Relaxed surfaces of Ru3B (P-3m1)

Miller indices refer to the conventional cell with roughly a = 2.8 Å, c = 14.5 Å. A slab's termination, or an adsorbate's site, needn't be the most stable one. Unless it was free, the lattice is the bulk crystal's, which may come from another functional.

A (0001) slab (2 B and 6 Ru atoms), relaxed in RPBE:
8
Lattice="2.8098 0 0 -1.4049 2.4334 0 0 0 26.5393" pbc="T T F"
Ru 0 1.622 7.265
B 1.405 0.811 8.598
Ru 0 1.622 10.089
Ru 1.405 0.811 12.216
Ru 0 1.622 14.323
Ru 1.405 0.811 16.45
B 0 1.622 17.941
Ru 1.405 0.811 19.274

A (0001) slab with CO added as an adsorbate (8 B, 1 C, 1 O and 24 Ru atoms), relaxed in RPBE with the first 20 atoms held:
34
Lattice="5.6197 0 0 -2.8098 4.8668 0 0 0 26.5393" pbc="T T F"
Ru 0 1.622 6.015
Ru 2.81 1.622 6.015
Ru -1.405 4.056 6.015
Ru 1.405 4.056 6.015
B 1.405 0.811 7.348
B 4.215 0.811 7.348
B 0 3.245 7.348
B 2.81 3.245 7.348
Ru 0 1.622 8.839
Ru 2.81 1.622 8.839
Ru -1.405 4.056 8.839
Ru 1.405 4.056 8.839
Ru 1.405 0.811 10.966
Ru 4.215 0.811 10.966
Ru 0 3.245 10.966
Ru 2.81 3.245 10.966
Ru 0 1.622 13.073
Ru 2.81 1.622 13.073
Ru -1.405 4.056 13.073
Ru 1.405 4.056 13.073
Ru 1.405 0.811 15.22
Ru 4.215 0.812 15.202
Ru -0.001 3.244 15.202
Ru 2.81 3.244 15.202
B 0.008 1.617 16.681
B 2.802 1.618 16.681
B -1.405 4.065 16.681
B 1.404 4.055 16.7
Ru 4.214 0.82 18.012
Ru -0.009 3.239 18.012
Ru 2.818 3.239 18.012
Ru 1.404 0.811 18.122
C 1.396 0.808 20.026
O 1.386 0.806 21.193

A (0001) slab with CO added as an adsorbate (8 B, 1 C, 1 O and 24 Ru atoms), relaxed in RPBE with the first 20 atoms held:
34
Lattice="5.6197 0 0 -2.8098 4.8668 0 0 0 26.5393" pbc="T T F"
Ru 0 1.622 6.015
Ru 2.81 1.622 6.015
Ru -1.405 4.056 6.015
Ru 1.405 4.056 6.015
B 1.405 0.811 7.348
B 4.215 0.811 7.348
B 0 3.245 7.348
B 2.81 3.245 7.348
Ru 0 1.622 8.839
Ru 2.81 1.622 8.839
Ru -1.405 4.056 8.839
Ru 1.405 4.056 8.839
Ru 1.405 0.811 10.966
Ru 4.215 0.811 10.966
Ru 0 3.245 10.966
Ru 2.81 3.245 10.966
Ru 0 1.622 13.073
Ru 2.81 1.622 13.073
Ru -1.405 4.056 13.073
Ru 1.405 4.056 13.073
Ru 1.405 0.808 15.203
Ru 4.215 0.808 15.203
Ru 0 3.241 15.214
Ru 2.81 3.254 15.218
B 0 1.594 16.7
B 2.81 1.599 16.654
B -1.399 4.064 16.716
B 1.399 4.064 16.716
Ru 0 3.224 18.021
Ru 1.355 0.798 18.095
Ru 4.264 0.798 18.095
Ru 2.81 3.21 18.054
C 0 0.154 19.588
O 2.81 4.671 20.726
